Relaxed point defects in Ta4AlC3 (P63/mmc)

Each is one defect in a periodic cell, named by the atoms that it adds and removes. Nearby atoms may have rearranged, and its site needn't be the most stable one. Unless it was free, the lattice is the bulk crystal's, which may come from another functional.

Co in place of one Ta atom (Al14C42CoTa55, net moment 1.7 μB), relaxed in r2SCAN:
112
Lattice="-7.813 -2.7065 0 6.2504 -5.413 0 0 0 24.1672" pbc="T T T"
C -3.123 -5.409 0.019
C 0.001 -5.417 0.013
C 3.133 -5.41 0.013
C -7.811 -2.705 0.019
C -4.684 -2.707 0.019
C -1.562 -2.706 0.019
C 1.561 -2.701 0.013
Ta 1.607 -6.294 1.337
Ta -0.001 -3.654 1.337
Ta 3.089 -3.581 1.337
Ta -1.562 -6.331 1.373
Ta -6.262 -3.597 1.372
Ta -3.123 -3.607 1.36
Ta -1.545 -0.894 1.373
C 0.019 -7.208 2.63
C -4.693 -4.506 2.638
C -1.559 -4.517 2.638
C 1.565 -4.51 2.637
C 4.675 -4.499 2.629
C -3.117 -1.799 2.637
C 0 -1.821 2.629
Co -7.81 -2.705 3.521
Ta -3.118 -5.431 3.813
Ta 0.006 -5.435 3.814
Ta 3.145 -5.397 3.814
Ta -4.705 -2.7 3.814
Ta -1.546 -2.691 3.813
Ta 1.543 -2.697 3.814
Al -1.558 -6.429 5.996
Al 1.551 -6.329 6.034
Al -6.35 -3.552 5.996
Al -3.122 -3.608 6.045
Al -0.004 -3.587 6.034
Al 3.149 -3.612 6.034
Al -1.463 -0.841 5.996
Ta -3.127 -5.41 8.269
Ta 0.001 -5.406 8.267
Ta 3.123 -5.416 8.266
Ta -7.811 -2.705 8.264
Ta -4.681 -2.702 8.269
Ta -1.559 -2.71 8.269
Ta 1.571 -2.706 8.266
C 0.005 -7.214 9.465
C -4.683 -4.51 9.466
C -1.561 -4.507 9.466
C 1.565 -4.509 9.46
C 4.687 -4.509 9.465
C -3.125 -1.805 9.466
C 0.003 -1.806 9.465
Ta -1.56 -6.312 10.737
Ta 1.566 -6.311 10.741
Ta -6.247 -3.609 10.737
Ta -3.123 -3.607 10.742
Ta 0.004 -3.61 10.741
Ta 3.125 -3.608 10.741
Ta -1.562 -0.902 10.737
C -3.123 -5.412 12.077
C 0.002 -5.412 12.079
C 3.128 -5.412 12.079
C -7.811 -2.705 12.076
C -4.686 -2.705 12.077
C -1.56 -2.705 12.078
C 1.565 -2.705 12.079
Ta 0.002 -7.216 13.413
Ta -4.686 -4.511 13.414
Ta -1.56 -4.51 13.414
Ta 1.565 -4.51 13.415
Ta 4.689 -4.51 13.413
Ta -3.124 -1.802 13.414
Ta 0.003 -1.804 13.413
C -1.561 -6.314 14.689
C 1.565 -6.314 14.689
C -6.248 -3.607 14.689
C -3.123 -3.608 14.688
C 0.002 -3.607 14.689
C 3.127 -3.607 14.689
C -1.56 -0.901 14.689
Ta -3.123 -5.412 15.887
Ta 0.002 -5.412 15.887
Ta 3.127 -5.412 15.887
Ta -7.811 -2.705 15.887
Ta -4.686 -2.705 15.887
Ta -1.561 -2.705 15.887
Ta 1.565 -2.705 15.888
Al 0.004 -7.217 18.131
Al -4.685 -4.509 18.131
Al -1.561 -4.509 18.131
Al 1.565 -4.51 18.131
Al 4.69 -4.508 18.131
Al -3.123 -1.804 18.131
Al 0 -1.804 18.131
Ta -3.123 -5.411 20.375
Ta 0.003 -5.412 20.37
Ta 3.127 -5.411 20.37
Ta -7.811 -2.705 20.374
Ta -4.685 -2.706 20.375
Ta -1.562 -2.706 20.375
Ta 1.564 -2.706 20.37
C -1.562 -6.317 21.576
C 1.565 -6.314 21.574
C -6.25 -3.605 21.576
C -3.123 -3.608 21.574
C 0.002 -3.607 21.574
C 3.128 -3.607 21.574
C -1.557 -0.901 21.576
Ta 1.565 -4.51 22.845
Ta 0.002 -7.209 22.856
Ta -4.687 -4.507 22.851
Ta -1.561 -4.512 22.851
Ta 4.684 -4.513 22.856
Ta -3.12 -1.803 22.851
Ta 0.008 -1.806 22.856

Co in place of one Al atom (Al13C42CoTa56, net moment 1.8 μB), relaxed in r2SCAN:
112
Lattice="-7.813 -2.7065 0 6.2504 -5.413 0 0 0 24.1672" pbc="T T T"
C -3.123 -5.411 0.005
C 0.003 -5.411 0.005
C 3.129 -5.41 0.005
C -7.81 -2.706 0.005
C -4.686 -2.705 0.003
C -1.56 -2.705 0.004
C 1.566 -2.705 0.005
Ta -1.56 -6.314 1.341
Ta 1.566 -6.315 1.341
Ta -6.244 -3.608 1.344
Ta -3.123 -3.607 1.342
Ta 0.003 -3.602 1.344
Ta 3.124 -3.608 1.347
Ta -1.56 -0.902 1.344
C 0.009 -7.219 2.615
C -4.682 -4.517 2.624
C -1.56 -4.502 2.615
C 1.56 -4.509 2.62
C 4.683 -4.513 2.617
C -3.123 -1.802 2.615
C 0.007 -1.796 2.623
Ta -1.559 -8.1 3.811
Ta -3.107 -5.419 3.812
Ta -0.011 -5.419 3.802
Ta 3.121 -5.416 3.818
Ta -4.679 -2.708 3.81
Ta -1.56 -2.699 3.811
Ta 1.563 -2.705 3.827
Co -1.503 -6.284 6.043
Al 1.464 -6.319 6.043
Al -3.099 -3.658 6.043
Al -0.056 -3.699 6.043
Al -6.289 -3.551 6.043
Al 3.199 -3.601 6.043
Al -1.52 -0.853 6.043
Ta -1.559 -8.1 8.274
Ta -3.108 -5.42 8.273
Ta -0.012 -5.419 8.284
Ta 3.12 -5.417 8.267
Ta -4.68 -2.709 8.275
Ta -1.561 -2.7 8.275
Ta 1.562 -2.706 8.258
C 0.008 -7.22 9.471
C -4.683 -4.518 9.462
C -1.56 -4.503 9.471
C 1.56 -4.509 9.465
C 4.682 -4.513 9.468
C -3.124 -1.803 9.47
C 0.006 -1.796 9.462
Ta -1.561 -6.314 10.744
Ta 1.565 -6.315 10.745
Ta -6.245 -3.609 10.741
Ta -3.124 -3.608 10.744
Ta 0.002 -3.603 10.742
Ta 3.123 -3.609 10.739
Ta -1.561 -0.902 10.741
C -3.124 -5.412 12.08
C 0.002 -5.412 12.081
C 3.128 -5.411 12.08
C -7.811 -2.706 12.08
C -4.687 -2.705 12.082
C -1.561 -2.705 12.081
C 1.565 -2.706 12.081
Ta 0.002 -7.217 13.415
Ta -4.687 -4.51 13.412
Ta -1.561 -4.509 13.415
Ta 1.564 -4.51 13.413
Ta 4.689 -4.51 13.414
Ta -3.123 -1.804 13.412
Ta 0.002 -1.804 13.413
C -1.561 -6.314 14.688
C 1.565 -6.314 14.688
C -6.249 -3.608 14.688
C -3.124 -3.608 14.688
C 0.002 -3.608 14.688
C 3.127 -3.608 14.688
C -1.561 -0.901 14.688
Ta -3.123 -5.412 15.887
Ta 0.002 -5.412 15.887
Ta 3.127 -5.412 15.887
Ta -7.811 -2.705 15.887
Ta -4.686 -2.706 15.887
Ta -1.561 -2.705 15.887
Ta 1.564 -2.706 15.887
Al 0.003 -7.216 18.126
Al -4.686 -4.51 18.126
Al -1.56 -4.51 18.126
Al 1.565 -4.509 18.126
Al 4.691 -4.509 18.126
Al -3.123 -1.803 18.126
Al 0.002 -1.803 18.126
Ta -1.56 -8.118 20.366
Ta -3.122 -5.412 20.366
Ta 0.003 -5.411 20.366
Ta 3.128 -5.411 20.365
Ta -4.685 -2.705 20.365
Ta -1.56 -2.705 20.365
Ta 1.565 -2.705 20.366
C -1.56 -6.314 21.564
C 1.566 -6.313 21.564
C -6.248 -3.607 21.564
C -3.123 -3.607 21.564
C 0.003 -3.607 21.564
C 3.128 -3.607 21.564
C -1.56 -0.901 21.564
Ta 0.003 -7.216 22.838
Ta -4.686 -4.51 22.84
Ta -1.56 -4.509 22.838
Ta 1.565 -4.509 22.84
Ta 4.69 -4.51 22.839
Ta -3.123 -1.803 22.841
Ta 0.003 -1.803 22.84

Co in place of one C atom (Al14C41CoTa56), relaxed in r2SCAN:
112
Lattice="-7.813 -2.7065 0 6.2504 -5.413 0 0 0 24.1672" pbc="T T T"
C -3.14 -5.396 -0.001
C 0.007 -5.392 0.001
C 3.104 -5.417 0.001
C -4.666 -2.702 -0.001
C -1.57 -2.727 -0.001
C 1.577 -2.723 0.001
Co 0 0 0
Ta 1.535 -6.316 1.336
Ta -3.125 -3.609 1.316
Ta 0.013 -3.584 1.336
Ta 3.14 -3.632 1.336
Ta -1.562 -6.256 1.366
Ta -6.199 -3.639 1.366
Ta -1.614 -0.931 1.366
C 0.008 -7.217 2.644
C -4.691 -4.512 2.634
C -1.561 -4.513 2.634
C 1.563 -4.511 2.622
C 4.683 -4.504 2.644
C -3.124 -1.801 2.634
C -0.004 -1.812 2.644
Ta 0 0 3.83
Ta -3.115 -5.407 3.864
Ta 0.011 -5.403 3.859
Ta 3.111 -5.409 3.859
Ta -4.688 -2.718 3.864
Ta -1.573 -2.7 3.864
Ta 1.566 -2.721 3.859
Al -1.559 -6.321 6.058
Al 1.562 -6.319 6.06
Al -6.257 -3.609 6.058
Al -3.125 -3.609 6.066
Al -0.003 -3.606 6.06
Al 3.129 -3.607 6.06
Al -1.56 -0.896 6.058
Ta -3.124 -5.414 8.287
Ta 0 -5.413 8.286
Ta 3.125 -5.413 8.286
Ta -4.689 -2.707 8.287
Ta -1.562 -2.705 8.287
Ta 1.562 -2.706 8.286
Ta 0 0 8.289
C 0 -7.217 9.482
C -4.687 -4.511 9.481
C -1.563 -4.51 9.481
C 1.563 -4.511 9.48
C 4.687 -4.511 9.482
C -3.126 -1.805 9.481
C 0.001 -1.805 9.482
Ta -1.563 -6.315 10.75
Ta 1.563 -6.315 10.75
Ta -6.25 -3.609 10.75
Ta -3.125 -3.609 10.75
Ta 0 -3.609 10.75
Ta 3.125 -3.609 10.75
Ta -1.563 -0.902 10.75
C -3.125 -5.413 12.083
C 0 -5.413 12.084
C 3.125 -5.413 12.084
C -4.688 -2.706 12.083
C -1.562 -2.707 12.083
C 1.563 -2.706 12.084
C 0 0 12.084
Ta 0.001 -7.217 13.417
Ta -4.688 -4.511 13.417
Ta -1.563 -4.511 13.417
Ta 1.563 -4.511 13.417
Ta 4.687 -4.51 13.417
Ta -3.125 -1.804 13.417
Ta 0 -1.805 13.417
C -1.563 -6.315 14.686
C 1.564 -6.315 14.687
C -6.25 -3.608 14.686
C -3.125 -3.609 14.687
C 0 -3.61 14.687
C 3.124 -3.608 14.687
C -1.562 -0.903 14.686
Ta -3.125 -5.413 15.881
Ta 0 -5.415 15.88
Ta 3.127 -5.412 15.88
Ta -4.688 -2.707 15.881
Ta -1.563 -2.706 15.881
Ta 1.561 -2.706 15.88
Ta 0 0 15.878
Al -0.003 -7.223 18.11
Al -4.692 -4.513 18.108
Al -1.559 -4.513 18.108
Al 1.563 -4.511 18.102
Al 4.694 -4.51 18.11
Al -3.125 -1.8 18.108
Al -0.004 -1.799 18.11
Ta -3.129 -5.398 20.309
Ta 0.01 -5.419 20.304
Ta 3.126 -5.401 20.304
Ta -4.673 -2.711 20.309
Ta -1.573 -2.717 20.309
Ta 1.552 -2.712 20.304
Ta 0 0 20.337
C -1.559 -6.308 21.523
C 1.562 -6.318 21.533
C -6.246 -3.616 21.523
C -3.125 -3.609 21.545
C -0.002 -3.606 21.533
C 3.128 -3.608 21.533
C -1.571 -0.903 21.523
Ta 0.052 -7.188 22.801
Ta -4.703 -4.488 22.831
Ta -1.575 -4.535 22.831
Ta 4.637 -4.48 22.801
Ta -0.001 -1.864 22.801
Ta -3.098 -1.803 22.831
Ta 1.563 -4.511 22.851
